Relaxed structures from a DFT study of In on Ti's site at the I2 stacking fault on (0001) in Ti (P63/mmc)

They can include metastable forms and reference structures, such as a clean host or a free molecule. Learned potentials proposed many of the starting structures, and made any amorphous part.

A guest at one site (InTi119), relaxed in r2SCAN:
120
Lattice="8.8077 -5.0851 0 0 10.1703 0 -1.468 -0.8475 23.2781" pbc="T T T"
Ti 5.873 -3.391 2.265
Ti 1.468 -0.848 2.268
Ti 4.406 -0.842 2.274
Ti 7.334 -0.849 2.273
Ti -0.001 1.695 2.268
Ti 2.934 1.694 2.265
Ti 5.875 1.691 2.273
Ti 1.473 4.237 2.274
Ti 4.402 4.243 2.273
Ti 7.339 4.237 2.269
Ti -0.001 6.781 2.265
Ti 2.932 6.776 2.273
Ti 4.39 -2.535 4.577
Ti 7.332 -2.541 4.586
Ti 0 0 4.614
Ti 2.941 0.005 4.587
Ti 5.873 0 4.599
Ti 1.475 2.544 4.587
Ti 4.416 2.55 4.576
Ti 7.341 2.537 4.586
Ti -0.001 5.069 4.577
Ti 2.936 5.086 4.599
Ti 5.868 5.089 4.586
Ti 1.466 7.62 4.586
Ti 5.825 -3.365 6.884
Ti 4.393 -0.85 6.922
Ti 7.347 -0.857 6.922
Ti 1.464 -0.846 6.871
Ti -0.001 1.691 6.871
Ti 2.98 1.721 6.883
Ti 5.874 1.706 6.921
Ti 1.46 4.23 6.922
Ti 4.415 4.234 6.921
Ti 7.343 4.239 6.872
Ti -0.002 6.728 6.884
Ti 2.931 6.791 6.922
Ti 4.396 -2.539 9.273
Ti 7.306 -2.511 9.251
In -0.001 0 9.297
Ti 2.978 0.01 9.253
Ti 5.872 0 9.256
Ti 4.408 2.545 9.274
Ti 7.327 2.5 9.252
Ti 1.497 2.574 9.253
Ti -0.001 5.077 9.273
Ti 2.936 5.085 9.256
Ti 5.828 5.095 9.252
Ti 1.478 7.583 9.251
Ti 5.893 -1.703 11.607
Ti 4.387 0.835 11.607
Ti 7.34 0.871 11.607
Ti 2.917 3.382 11.607
Ti 4.424 5.921 11.607
Ti 1.472 5.955 11.607
Ti 7.309 -4.218 11.682
Ti 2.978 -1.718 11.656
Ti 1.504 0.868 11.68
Ti 0.001 3.438 11.656
Ti 5.831 3.367 11.656
Ti 0.001 8.439 11.682
Ti 1.47 -0.846 13.944
Ti 0.002 1.696 13.944
Ti 7.338 4.236 13.944
Ti 5.866 -3.384 13.953
Ti 4.408 -0.844 13.964
Ti 7.334 -0.846 13.964
Ti 2.944 1.7 13.953
Ti 5.875 1.69 13.963
Ti 1.473 4.239 13.964
Ti 4.401 4.243 13.963
Ti 0.002 6.772 13.953
Ti 2.934 6.775 13.964
Ti 7.341 -4.237 16.292
Ti 2.934 -1.693 16.293
Ti 5.87 -1.694 16.288
Ti 1.469 0.848 16.291
Ti 4.407 0.848 16.287
Ti 7.341 0.846 16.287
Ti 0 3.388 16.293
Ti 2.938 3.392 16.287
Ti 5.873 3.391 16.295
Ti 1.468 5.93 16.288
Ti 4.403 5.934 16.287
Ti 0.001 8.476 16.292
Ti 5.872 -3.39 18.597
Ti 1.467 -0.846 18.599
Ti 4.403 -0.848 18.599
Ti 7.34 -0.849 18.597
Ti 0.001 1.694 18.599
Ti 2.936 1.695 18.595
Ti 5.872 1.695 18.598
Ti 1.467 4.237 18.599
Ti 4.404 4.238 18.598
Ti 7.34 4.238 18.598
Ti 0.001 6.78 18.597
Ti 2.935 6.781 18.597
Ti 7.339 -4.239 20.918
Ti 2.937 -1.697 20.92
Ti 5.873 -1.694 20.918
Ti 1.47 0.849 20.917
Ti 4.403 0.848 20.917
Ti 7.34 0.846 20.915
Ti -0.001 3.391 20.92
Ti 2.935 3.389 20.917
Ti 5.872 3.39 20.92
Ti 1.469 5.933 20.918
Ti 4.403 5.933 20.915
Ti -0.001 8.475 20.918
Ti 5.871 -3.39 23.231
Ti 1.468 -0.848 23.232
Ti 4.404 -0.848 23.233
Ti 7.339 -0.849 23.233
Ti 0 1.695 23.232
Ti 2.937 1.696 23.232
Ti 5.872 1.695 23.231
Ti 1.468 4.238 23.233
Ti 4.404 4.238 23.231
Ti 7.34 4.238 23.235
Ti -0.001 6.779 23.231
Ti 2.935 6.78 23.233

A guest at one site (InTi119), relaxed in r2SCAN:
120
Lattice="8.8077 -5.0851 0 0 10.1703 0 -1.468 -0.8475 23.2781" pbc="T T T"
Ti 5.872 -3.39 2.272
Ti 7.352 -0.855 2.271
Ti 1.465 -0.846 2.266
Ti 4.406 -0.846 2.265
Ti 0 1.692 2.266
Ti 2.935 1.695 2.313
Ti 5.872 1.692 2.265
Ti 1.471 4.239 2.265
Ti 4.401 4.24 2.265
Ti 7.327 4.23 2.27
Ti 0 6.78 2.272
Ti 2.936 6.795 2.271
Ti 7.346 -2.555 4.58
Ti 4.411 -2.532 4.579
Ti -0.039 -0.023 4.562
Ti 2.935 -0.014 4.561
Ti 5.909 -0.022 4.562
Ti 1.455 2.549 4.561
Ti 4.415 2.549 4.56
Ti 7.332 2.53 4.579
Ti 0.013 5.086 4.579
Ti 2.935 5.128 4.562
Ti 5.857 5.085 4.579
Ti 1.46 7.639 4.58
Ti 5.871 -3.39 6.928
Ti 1.414 -0.854 6.918
Ti 4.456 -0.855 6.917
Ti 7.383 -0.873 6.932
Ti -0.033 1.652 6.918
In 2.935 1.694 6.949
Ti 5.903 1.652 6.917
Ti 7.295 4.212 6.932
Ti 1.487 4.286 6.917
Ti 4.382 4.286 6.917
Ti -0.001 6.78 6.928
Ti 2.935 6.831 6.932
Ti 7.351 -2.562 9.279
Ti 4.413 -2.523 9.28
Ti -0.052 -0.03 9.29
Ti 2.935 -0.039 9.304
Ti 5.921 -0.03 9.29
Ti 7.326 2.523 9.279
Ti 1.434 2.561 9.304
Ti 4.437 2.562 9.304
Ti 0.021 5.083 9.28
Ti 2.935 5.143 9.29
Ti 5.848 5.083 9.279
Ti 1.457 7.647 9.279
Ti 7.34 -4.232 11.631
Ti 2.936 -1.693 11.611
Ti 5.868 -1.697 11.632
Ti 1.468 0.848 11.602
Ti 4.404 0.848 11.601
Ti 7.34 0.853 11.632
Ti 0.002 3.389 11.611
Ti 2.936 3.39 11.601
Ti 5.871 3.39 11.611
Ti 1.465 5.93 11.632
Ti 4.409 5.93 11.632
Ti 0.005 8.473 11.631
Ti 2.936 1.695 13.946
Ti 5.873 -3.39 13.967
Ti 1.47 -0.846 13.958
Ti 4.404 -0.846 13.958
Ti 7.343 -0.848 13.963
Ti 0.002 1.696 13.958
Ti 5.871 1.696 13.957
Ti 1.469 4.237 13.958
Ti 4.405 4.237 13.957
Ti 7.338 4.237 13.962
Ti 0.001 6.781 13.967
Ti 2.937 6.783 13.963
Ti 7.342 -4.238 16.285
Ti 2.936 -1.695 16.282
Ti 5.872 -1.694 16.286
Ti 1.47 0.849 16.281
Ti 4.404 0.849 16.28
Ti 7.339 0.848 16.286
Ti 0 3.39 16.282
Ti 2.937 3.389 16.28
Ti 5.873 3.391 16.283
Ti 1.469 5.932 16.286
Ti 4.403 5.932 16.286
Ti 0.001 8.477 16.285
Ti 5.872 -3.392 18.596
Ti 1.469 -0.848 18.594
Ti 4.403 -0.846 18.593
Ti 7.342 -0.847 18.596
Ti 0 1.696 18.594
Ti 2.938 1.696 18.593
Ti 5.871 1.693 18.594
Ti 1.469 4.236 18.593
Ti 4.402 4.238 18.594
Ti 7.341 4.238 18.595
Ti -0.001 6.781 18.596
Ti 2.937 6.782 18.596
Ti 7.342 -4.237 20.915
Ti 2.935 -1.694 20.915
Ti 5.871 -1.695 20.911
Ti 1.469 0.848 20.913
Ti 4.403 0.849 20.915
Ti 7.34 0.848 20.916
Ti 0 3.389 20.915
Ti 2.937 3.389 20.915
Ti 5.873 3.391 20.911
Ti 1.468 5.932 20.911
Ti 4.404 5.932 20.916
Ti 0.002 8.476 20.915
Ti 5.872 -3.388 23.225
Ti 1.468 -0.84 23.228
Ti 4.408 -0.85 23.223
Ti 7.338 -0.848 23.225
Ti 0.006 1.692 23.228
Ti 2.93 1.692 23.229
Ti 5.872 1.697 23.225
Ti 1.468 4.242 23.223
Ti 4.406 4.237 23.225
Ti 7.336 4.235 23.223
Ti 0.002 6.779 23.225
Ti 2.934 6.779 23.225

A guest at one site (InTi119), relaxed in r2SCAN:
120
Lattice="8.8077 -5.0851 0 0 10.1703 0 -1.468 -0.8475 23.2781" pbc="T T T"
Ti 5.839 -3.371 2.249
Ti 1.485 -0.858 2.234
Ti 0 1.715 2.234
Ti 2.969 1.714 2.249
Ti 7.322 4.227 2.234
Ti 0 6.742 2.249
Ti 7.332 -0.864 2.267
Ti 4.393 -0.833 2.268
Ti 5.89 1.696 2.267
Ti 1.476 4.221 2.268
Ti 4.414 4.253 2.267
Ti 2.918 6.782 2.267
Ti 4.371 -2.525 4.593
Ti 7.298 -2.542 4.593
In 0 0 4.601
Ti 2.955 0.035 4.594
Ti 5.871 0 4.593
Ti 1.508 2.542 4.594
Ti 7.36 2.507 4.593
Ti 4.436 2.561 4.593
Ti -0.001 5.048 4.593
Ti 2.935 5.085 4.593
Ti 5.851 5.12 4.593
Ti 1.447 7.592 4.593
Ti 7.333 -0.864 6.939
Ti 4.392 -0.835 6.939
Ti 5.888 1.697 6.939
Ti 1.473 4.221 6.939
Ti 4.414 4.25 6.939
Ti 2.918 6.782 6.939
Ti 5.839 -3.372 6.957
Ti 1.487 -0.858 6.967
Ti 0 1.717 6.967
Ti 2.968 1.714 6.957
Ti 7.32 4.226 6.967
Ti -0.001 6.742 6.957
Ti -0.001 0 9.234
Ti 4.392 -2.538 9.273
Ti 7.338 -2.546 9.282
Ti 2.933 0.001 9.281
Ti 5.87 -0.001 9.266
Ti 1.468 2.54 9.281
Ti 4.413 2.548 9.273
Ti 7.342 2.543 9.282
Ti -0.002 5.073 9.273
Ti 2.934 5.084 9.266
Ti 5.873 5.087 9.282
Ti 1.464 7.628 9.282
Ti 7.341 -4.239 11.623
Ti 2.937 -1.694 11.628
Ti 5.868 -1.692 11.618
Ti 1.468 0.848 11.623
Ti 7.341 0.841 11.619
Ti 4.41 0.852 11.619
Ti 0.001 3.391 11.628
Ti 2.943 3.393 11.619
Ti 5.873 3.391 11.63
Ti 1.469 5.928 11.618
Ti 4.399 5.937 11.619
Ti 0 8.477 11.623
Ti 5.872 -3.39 13.951
Ti 1.468 -0.846 13.955
Ti 4.406 -0.846 13.954
Ti 7.339 -0.847 13.955
Ti 0.001 1.695 13.955
Ti 2.936 1.695 13.952
Ti 5.873 1.694 13.954
Ti 1.47 4.238 13.954
Ti 4.404 4.239 13.954
Ti 7.342 4.239 13.956
Ti 0.001 6.781 13.951
Ti 2.936 6.78 13.955
Ti 7.34 -4.236 16.282
Ti 2.937 -1.693 16.282
Ti 5.871 -1.696 16.28
Ti 1.467 0.847 16.281
Ti 4.405 0.847 16.28
Ti 7.34 0.85 16.279
Ti 0.002 3.39 16.282
Ti 2.936 3.392 16.28
Ti 5.871 3.39 16.283
Ti 1.467 5.933 16.28
Ti 4.406 5.932 16.279
Ti 0.002 8.475 16.282
Ti 5.872 -3.39 18.591
Ti 1.468 -0.847 18.592
Ti 4.404 -0.847 18.591
Ti 7.34 -0.847 18.587
Ti 0 1.695 18.592
Ti 2.936 1.695 18.587
Ti 5.871 1.695 18.592
Ti 1.469 4.238 18.591
Ti 4.404 4.237 18.592
Ti 7.34 4.237 18.591
Ti 0 6.781 18.591
Ti 2.936 6.78 18.587
Ti 7.34 -4.244 20.909
Ti 2.938 -1.699 20.908
Ti 5.874 -1.692 20.907
Ti 4.4 0.848 20.908
Ti 7.339 0.842 20.905
Ti 1.473 0.851 20.906
Ti -0.002 3.394 20.908
Ti 2.934 3.387 20.908
Ti 5.877 3.393 20.91
Ti 1.472 5.933 20.907
Ti 4.399 5.935 20.905
Ti -0.006 8.479 20.909
Ti 5.868 -3.391 23.217
Ti 7.34 -0.862 23.227
Ti 1.47 -0.843 23.218
Ti 4.404 -0.848 23.226
Ti 0.005 1.694 23.218
Ti 2.949 1.703 23.228
Ti 5.875 1.691 23.218
Ti 1.468 4.238 23.226
Ti 4.402 4.242 23.218
Ti -0.003 6.777 23.217
Ti 2.923 6.788 23.227
Ti -1.468 -0.847 23.267

A guest at one site (InTi119), relaxed in r2SCAN:
120
Lattice="8.8077 -5.0851 0 0 10.1703 0 -1.468 -0.8475 23.2781" pbc="T T T"
Ti 5.871 -3.39 2.281
Ti 7.369 -0.865 2.278
Ti 1.428 -0.847 2.28
Ti 4.442 -0.847 2.28
Ti -0.019 1.66 2.28
In 2.935 1.695 2.276
Ti 5.89 1.66 2.28
Ti 7.309 4.22 2.278
Ti 1.487 4.271 2.28
Ti 4.383 4.27 2.28
Ti 0 6.78 2.281
Ti 2.936 6.814 2.278
Ti 7.349 -2.554 4.606
Ti 4.408 -2.529 4.607
Ti -0.035 -0.02 4.626
Ti 2.935 -0.019 4.639
Ti 5.904 -0.02 4.626
Ti 7.329 2.531 4.606
Ti 1.451 2.552 4.639
Ti 4.42 2.552 4.639
Ti 0.013 5.082 4.607
Ti 2.935 5.124 4.626
Ti 5.856 5.082 4.606
Ti 1.463 7.641 4.606
Ti 5.871 -3.391 6.932
Ti 7.35 -0.855 6.937
Ti 1.462 -0.847 6.939
Ti 4.408 -0.847 6.94
Ti -0.003 1.689 6.939
Ti 2.935 1.694 6.892
Ti 5.873 1.689 6.939
Ti 1.47 4.241 6.94
Ti 4.4 4.242 6.939
Ti 7.326 4.23 6.936
Ti -0.001 6.78 6.932
Ti 2.935 6.793 6.937
Ti 4.406 -2.547 9.273
Ti 7.334 -2.541 9.273
Ti -0.003 -0.002 9.278
Ti 2.935 0.002 9.272
Ti 5.875 -0.003 9.278
Ti 1.469 2.541 9.272
Ti 4.403 2.542 9.272
Ti 7.343 2.543 9.273
Ti -0.003 5.089 9.273
Ti 2.935 5.089 9.278
Ti 5.874 5.088 9.273
Ti 1.466 7.622 9.273
Ti 7.341 -4.237 11.616
Ti 2.937 -1.693 11.613
Ti 5.873 -1.695 11.619
Ti 1.47 0.849 11.616
Ti 4.404 0.849 11.614
Ti 7.341 0.848 11.617
Ti 0.002 3.39 11.613
Ti 2.937 3.39 11.614
Ti 5.872 3.39 11.616
Ti 1.469 5.933 11.619
Ti 4.405 5.933 11.617
Ti 0.001 8.476 11.616
Ti 1.47 -0.85 13.95
Ti 4.401 -0.845 13.948
Ti -0.002 1.698 13.95
Ti 5.873 1.693 13.949
Ti 1.469 4.234 13.948
Ti 4.402 4.24 13.949
Ti 7.344 4.24 13.949
Ti 5.873 -3.393 13.951
Ti 7.344 -0.845 13.95
Ti 2.94 1.697 13.951
Ti -0.002 6.783 13.951
Ti 2.94 6.783 13.95
Ti 7.341 -4.237 16.279
Ti 2.936 -1.694 16.278
Ti 5.873 -1.694 16.272
Ti 1.469 0.848 16.275
Ti 4.405 0.849 16.278
Ti 7.341 0.848 16.278
Ti 0.001 3.39 16.278
Ti 2.937 3.39 16.278
Ti 5.873 3.391 16.271
Ti 1.469 5.933 16.272
Ti 4.405 5.933 16.278
Ti 0.001 8.476 16.279
Ti 5.87 -3.385 18.585
Ti 4.41 -0.851 18.581
Ti 1.468 -0.84 18.586
Ti 7.335 -0.848 18.585
Ti 0.007 1.691 18.586
Ti 2.93 1.691 18.586
Ti 5.874 1.7 18.584
Ti 1.468 4.245 18.581
Ti 4.41 4.237 18.584
Ti 7.333 4.234 18.582
Ti 0.004 6.776 18.585
Ti 2.933 6.776 18.585
Ti 7.338 -4.242 20.901
Ti 2.94 -1.694 20.9
Ti 5.885 -1.703 20.912
Ti 4.406 0.843 20.9
Ti 7.34 0.848 20.91
Ti 0.003 3.394 20.9
Ti 2.933 3.395 20.9
Ti 5.858 3.382 20.912
Ti 1.468 5.948 20.912
Ti 4.404 5.933 20.91
Ti -0.005 8.476 20.901
Ti 1.468 0.847 20.95
Ti 2.945 -3.372 23.223
Ti 5.883 -3.407 23.223
Ti 1.467 -0.87 23.19
Ti 4.433 -0.865 23.203
Ti -0.02 1.705 23.19
Ti 2.955 1.706 23.19
Ti 5.86 1.678 23.223
Ti -1.448 4.236 23.223
Ti 4.383 4.236 23.223
Ti 7.309 4.22 23.203
Ti 1.467 4.272 23.203
Ti -0.009 6.798 23.223

A guest at one site (InTi119), relaxed in r2SCAN:
120
Lattice="8.8077 -5.0851 0 0 10.1703 0 -1.468 -0.8475 23.2781" pbc="T T T"
Ti 5.841 -3.372 2.311
Ti 1.487 -0.858 2.325
Ti 7.333 -0.864 2.292
Ti 4.393 -0.833 2.291
Ti 0 1.717 2.325
Ti 2.968 1.714 2.311
Ti 5.89 1.697 2.291
Ti 1.475 4.221 2.291
Ti 7.321 4.227 2.325
Ti 4.415 4.253 2.291
Ti 0 6.744 2.311
Ti 2.918 6.782 2.292
Ti 4.39 -2.535 4.601
Ti 7.334 -2.543 4.61
Ti 0 0 4.563
Ti 2.938 0.005 4.61
Ti 5.871 0 4.602
Ti 1.473 2.542 4.61
Ti 7.342 2.536 4.61
Ti 4.417 2.55 4.601
Ti -0.001 5.069 4.601
Ti 2.935 5.084 4.602
Ti 5.868 5.09 4.61
Ti 1.464 7.623 4.61
Ti 5.866 -3.387 6.938
Ti 4.406 -0.852 6.936
Ti 1.463 -0.845 6.933
Ti 7.34 -0.843 6.936
Ti -0.001 1.689 6.933
Ti 2.941 1.698 6.938
Ti 5.866 1.694 6.936
Ti 1.465 4.241 6.936
Ti 4.4 4.233 6.936
Ti 7.343 4.239 6.933
Ti -0.001 6.774 6.938
Ti 2.94 6.779 6.936
Ti 4.405 -2.544 9.271
Ti 7.34 -2.544 9.266
Ti -0.001 -0.001 9.265
Ti 2.934 -0.001 9.265
Ti 5.871 -0.001 9.268
Ti 1.467 2.542 9.265
Ti 4.401 2.541 9.27
Ti 7.338 2.542 9.265
Ti -0.001 5.087 9.271
Ti 2.934 5.085 9.268
Ti 5.87 5.084 9.265
Ti 1.467 7.628 9.266
Ti 7.34 -4.237 11.611
Ti 2.937 -1.694 11.612
Ti 5.873 -1.694 11.613
Ti 1.468 0.847 11.609
Ti 4.405 0.847 11.613
Ti 7.339 0.849 11.612
Ti 0.001 3.39 11.612
Ti 2.936 3.391 11.613
Ti 5.873 3.391 11.613
Ti 1.469 5.933 11.613
Ti 4.405 5.932 11.612
Ti 0.001 8.475 11.611
Ti 5.874 -3.391 13.946
Ti 1.468 -0.847 13.946
Ti 4.405 -0.847 13.947
Ti 7.341 -0.847 13.943
Ti 0 1.695 13.946
Ti 2.936 1.695 13.943
Ti 5.872 1.696 13.947
Ti 1.469 4.238 13.947
Ti 4.404 4.237 13.947
Ti 7.34 4.238 13.945
Ti 0 6.782 13.946
Ti 2.937 6.781 13.943
Ti 7.34 -4.244 16.273
Ti 2.938 -1.697 16.271
Ti 5.874 -1.692 16.271
Ti 4.401 0.848 16.271
Ti 7.34 0.842 16.267
Ti 1.473 0.851 16.268
Ti -0.001 3.393 16.271
Ti 2.935 3.387 16.271
Ti 5.878 3.394 16.273
Ti 1.471 5.934 16.271
Ti 4.399 5.935 16.267
Ti -0.005 8.479 16.273
Ti 5.868 -3.391 18.578
Ti 7.34 -0.862 18.587
Ti 1.47 -0.843 18.579
Ti 4.404 -0.848 18.587
Ti 0.005 1.694 18.579
Ti 2.949 1.702 18.587
Ti 5.875 1.692 18.579
Ti 1.468 4.238 18.587
Ti 4.403 4.242 18.579
Ti 7.341 4.238 18.627
Ti -0.003 6.777 18.578
Ti 2.924 6.787 18.587
Ti 7.34 -4.218 20.874
Ti 2.925 -1.681 20.906
Ti 5.865 -1.712 20.905
Ti 4.422 0.85 20.906
Ti 7.34 0.811 20.886
Ti 1.5 0.866 20.886
Ti 0.007 3.374 20.906
Ti 2.947 3.405 20.906
Ti 5.855 3.38 20.874
Ti 1.45 5.935 20.905
Ti 4.373 5.951 20.886
Ti 0.017 8.465 20.874
Ti 5.834 -3.391 23.234
Ti 7.34 -0.881 23.234
Ti 1.485 -0.813 23.234
Ti 4.404 -0.848 23.234
Ti 0.038 1.693 23.234
Ti 2.966 1.712 23.234
Ti 5.893 1.663 23.234
Ti 1.468 4.238 23.234
In 7.34 4.238 23.24
Ti 4.387 4.272 23.234
Ti -0.02 6.748 23.234
Ti 2.907 6.797 23.234
